Relaxed crystal structures

SrIr2Ge (R-3m), relaxed in r2SCAN:
{"group": "R-3m", "cell": {"a": 4.361, "c": 16.246}, "sites": [["Sr", "3a", 0, 0, 0], ["Ge", "3b", 0, 0, 0.5], ["Ir", "6c", 0, 0, 0.1881]]}

SrPt2Ge (R-3m), relaxed in r2SCAN:
{"group": "R-3m", "cell": {"a": 4.346, "c": 16.159}, "sites": [["Sr", "3a", 0, 0, 0], ["Ge", "3b", 0, 0, 0.5], ["Pt", "6c", 0, 0, 0.1997]]}
